Relaxed structures from a DFT study of these cases:
- the sublimation Al2(C4H11N2)2(Me)4(s) → Al2(C4H11N2)2(Me)4(g) (C4H11N2 has SMILES CC(C)(C)N[NH-]); molecular crystal, 4 formula units per primitive cell, hypothetical packing copied from the Ga analogue, an ordered model of a disordered crystal
- the sublimation 1/2 Al2(C4H11N2)2(Me)4(s) → AlC6H17N2(g) (C4H11N2 has SMILES CC(C)(C)N[NH-]); molecular crystal, 4 formula units per primitive cell, hypothetical packing copied from the Ga analogue, an ordered model of a disordered crystal
- solid Al2(C4H11N2)2(Me)4 (C4H11N2 has SMILES CC(C)(C)N[NH-]); molecular crystal, 4 formula units per primitive cell, hypothetical packing copied from the Ga analogue, an ordered model of a disordered crystal
- gaseous Al2(C4H11N2)2(Me)4 (C4H11N2 has SMILES CC(C)(C)N[NH-]); 4 formula units per primitive cell, hypothetical packing copied from the Ga analogue, an ordered model of a disordered crystal
- gaseous AlC6H17N2, the monomer of Al2(C4H11N2)2(Me)4 (C4H11N2 has SMILES CC(C)(C)N[NH-]); 4 formula units per primitive cell, hypothetical packing copied from the Ga analogue, an ordered model of a disordered crystal

They can include metastable forms, forms that only their symmetry keeps from distorting, and reference structures, such as a clean host or a free molecule. Many lattices were held, and may come from another functional.

The crystal (AlC6H17N2), relaxed in rev-vdW-DF2 with the lattice free:
{"group": "Pca2_1", "cell": {"a": 24.036, "b": 6.337, "c": 11.636}, "sites": [["Al", "4a", 0.1216, 0.2588, 0.3007], ["Al", "4a", 0.1297, 0.2405, 0.057], ["C", "4a", 0.0095, 0.5473, 0.8482], ["C", "4a", 0.0201, 0.3321, 0.668], ["C", "4a", 0.0204, 0.5562, 0.7187], ["C", "4a", 0.0767, 0.6604, 0.6957], ["C", "4a", 0.0832, 0.0285, 0.3831], ["C", "4a", 0.089, 0.0178, 0.973], ["C", "4a", 0.1606, 0.4956, 0.3772], ["C", "4a", 0.1695, 0.4696, 0.9762], ["C", "4a", 0.1729, 0.1375, 0.6517], ["C", "4a", 0.2302, 0.0348, 0.6365], ["C", "4a", 0.2304, 0.8145, 0.6921], ["C", "4a", 0.2442, 0.0162, 0.5086], ["H", "4a", 0.0096, 0.7069, 0.8852], ["H", "4a", 0.0105, 0.2922, 0.0774], ["H", "4a", 0.02, 0.7499, 0.1805], ["H", "4a", 0.0293, 0.3361, 0.5753], ["H", "4a", 0.0304, 0.5311, 0.3679], ["H", "4a", 0.0427, 0.455, 0.8899], ["H", "4a", 0.0513, 0.9553, 0.3275], ["H", "4a", 0.0518, 0.0766, 0.9275], ["H", "4a", 0.0518, 0.2333, 0.7101], ["H", "4a", 0.0618, 0.0818, 0.4617], ["H", "4a", 0.0744, 0.8906, 0.0306], ["H", "4a", 0.0777, 0.8199, 0.733], ["H", "4a", 0.0804, 0.5342, 0.1614], ["H", "4a", 0.0845, 0.6736, 0.6024], ["H", "4a", 0.1107, 0.5666, 0.7337], ["H", "4a", 0.1124, 0.9033, 0.4093], ["H", "4a", 0.1156, 0.943, 0.9072], ["H", "4a", 0.1381, 0.5463, 0.4552], ["H", "4a", 0.1404, 0.0401, 0.6116], ["H", "4a", 0.1423, 0.6075, 0.9612], ["H", "4a", 0.1627, 0.1545, 0.7437], ["H", "4a", 0.1629, 0.6346, 0.32], ["H", "4a", 0.1685, 0.96, 0.1967], ["H", "4a", 0.1724, 0.2951, 0.6119], ["H", "4a", 0.1852, 0.421, 0.891], ["H", "4a", 0.201, 0.7091, 0.6475], ["H", "4a", 0.2037, 0.4614, 0.4038], ["H", "4a", 0.2057, 0.5241, 0.0263], ["H", "4a", 0.2125, 0.9193, 0.4651], ["H", "4a", 0.2154, 0.9379, 0.9946], ["H", "4a", 0.2183, 0.8221, 0.7834], ["H", "4a", 0.2286, 0.7369, 0.1866], ["H", "4a", 0.2411, 0.1914, 0.278], ["H", "4a", 0.2452, 0.1739, 0.4689], ["N", "4a", 0.0208, 0.3014, 0.1631], ["N", "4a", 0.0783, 0.3721, 0.1712], ["N", "4a", 0.1721, 0.1216, 0.1863], ["N", "4a", 0.2303, 0.1839, 0.1926]]}

A free molecule (2 Al, 12 C, 34 H and 4 N atoms), relaxed in rev-vdW-DF2:
52
pbc="F F F"
H 2.435 -1.711 -0.453
H -2.435 1.711 0.453
H 2.431 -0.122 -3.221
H 3.239 -1.456 -4.05
H 3.816 -0.944 -2.443
H 0.987 -2.659 -4.259
H 0.169 -1.35 -3.385
H 0.034 -3.032 -2.793
H 3.588 -3.356 -1.613
H 3.009 -3.846 -3.223
H 2.022 -4.2 -1.772
H -3.239 1.456 4.05
H -2.431 0.122 3.221
H -3.816 0.944 2.443
H -0.987 2.659 4.259
H -0.034 3.032 2.793
H -0.169 1.35 3.385
H -3.588 3.356 1.613
H -2.022 4.2 1.772
H -3.009 3.846 3.223
H 2.746 -1.218 2.017
H 1.116 -1.9 2.139
H 1.632 -0.596 3.231
H 2.084 2.661 1.633
H 1.196 2.848 0.11
H 2.804 2.088 0.124
H -2.804 -2.088 -0.124
H -1.196 -2.848 -0.11
H -2.084 -2.661 -1.633
H -1.632 0.596 -3.231
H -1.116 1.9 -2.139
H -2.746 1.218 -2.017
H 1.384 0.242 -1.556
H -1.384 -0.242 1.556
N 1.579 -1.732 -1.022
N -1.579 1.732 1.022
C 2.916 -1.099 -3.06
C 0.712 -2.3 -3.256
C 2.689 -3.463 -2.243
C -2.916 1.099 3.06
C -0.712 2.3 3.256
C -2.689 3.463 2.243
C 1.969 -2.12 -2.401
C -1.969 2.12 2.401
C 1.687 -0.957 2.189
C 1.851 2.165 0.677
C -1.851 -2.165 -0.677
C -1.687 0.957 -2.189
N 0.94 -0.431 -0.911
N -0.94 0.431 0.911
Al 1.022 0.393 0.911
Al -1.022 -0.393 -0.911

A free molecule (2 Al, 12 C, 34 H and 4 N atoms), relaxed in rev-vdW-DF2:
52
pbc="F F F"
H 0.132 -2.428 1.638
H -0.175 2.384 -1.919
H 3.519 -2.074 0.434
H 4.271 -1.998 2.054
H 3.366 -0.603 1.436
H 3.041 -4.16 2.698
H 2.312 -4.193 1.064
H 1.273 -4.251 2.515
H 1.923 -0.671 3.583
H 2.811 -2.088 4.15
H 1.038 -2.172 3.986
H -3.178 3.764 -3.183
H -1.407 3.928 -3.123
H -2.367 4.149 -1.634
H -2.938 1.445 -4.198
H -1.994 0.19 -3.389
H -1.162 1.588 -4.137
H -3.477 2.172 -0.519
H -3.336 0.534 -1.222
H -4.306 1.765 -2.05
H -3.246 -1.679 0.018
H -2.29 -2.432 1.29
H -1.719 -2.489 -0.386
H -2.944 1.473 1.786
H -1.336 2.214 1.72
H -1.699 0.963 2.933
H 1.815 -1.778 -1.777
H 3.299 -0.812 -1.652
H 2.048 -0.351 -2.812
H 3.016 2.075 0.564
H 1.36 2.678 0.793
H 2.162 2.841 -0.776
H 0.826 -0.069 2.033
H -0.694 -0.021 -1.866
N 0.951 -1.96 1.231
N -0.956 1.961 -1.402
C 3.391 -1.704 1.461
C 2.192 -3.815 2.09
C 1.958 -1.772 3.53
C -2.288 3.569 -2.566
C -2.052 1.277 -3.565
C -3.391 1.609 -1.459
C 2.121 -2.285 2.086
C -2.168 2.074 -2.253
C -2.21 -1.841 0.36
C -1.867 1.26 1.882
C 2.207 -0.747 -1.793
C 2.026 2.159 0.083
N 0.644 -0.54 1.133
N -0.576 0.603 -1.052
Al -1.251 -0.134 0.635
Al 1.323 0.396 -0.453

A free molecule (1 Al, 6 C, 17 H and 2 N atoms), relaxed in rev-vdW-DF2:
26
pbc="F F F"
H 0.629 -0.301 1.795
H 0.486 -2.031 0.182
H 3.77 2.348 1.461
H 2.381 2.093 2.538
H 2.365 3.407 1.343
H 1.532 2.178 -2.169
H 1.781 0.422 -2.286
H 3.169 1.522 -2.047
H -2.989 -1.187 1.289
H -1.574 -0.39 2.002
H -1.578 -2.164 1.768
H -2.823 0.362 -0.75
H -1.295 0.443 -1.679
H -1.393 1.152 -0.042
H -1.404 -3.145 -0.579
H -1.302 -2.055 -1.99
H -2.829 -2.199 -1.07
N 0.842 -0.152 0.802
N 0.199 -1.077 -0.07
Al 1.88 1.166 0.165
C 2.668 2.36 1.509
C 2.119 1.333 -1.769
C -1.889 -1.202 1.328
C -1.726 0.315 -0.674
C -1.732 -2.173 -0.984
C -1.288 -1.024 -0.076

A free molecule (1 Al, 6 C, 17 H and 2 N atoms), relaxed in rev-vdW-DF2:
26
pbc="F F F"
H -1.378 -0.032 -2.073
H -0.091 1.396 -0.88
H 3.25 0.224 -2.001
H 1.897 1.002 -2.851
H 2.49 -0.58 -3.377
H 0.728 -2.99 0.214
H 2.277 -2.19 0.562
H 2.108 -3.177 -0.891
H -1.535 -0.547 2.545
H 0.039 -1.019 1.847
H -1.473 -1.427 0.988
H -0.579 1.894 2.617
H -0.054 2.657 1.099
H 0.914 1.335 1.814
H -2.894 0.45 -0.032
H -2.314 2.142 0.042
H -2.893 1.332 1.519
N -0.799 -0.51 -1.38
N -0.206 0.472 -0.442
Al 1.016 -0.882 -1.276
C 2.277 0.033 -2.484
C 1.575 -2.458 -0.246
C -0.975 -0.666 1.605
C -0.111 1.698 1.641
C -2.342 1.179 0.58
C -0.927 0.666 0.861
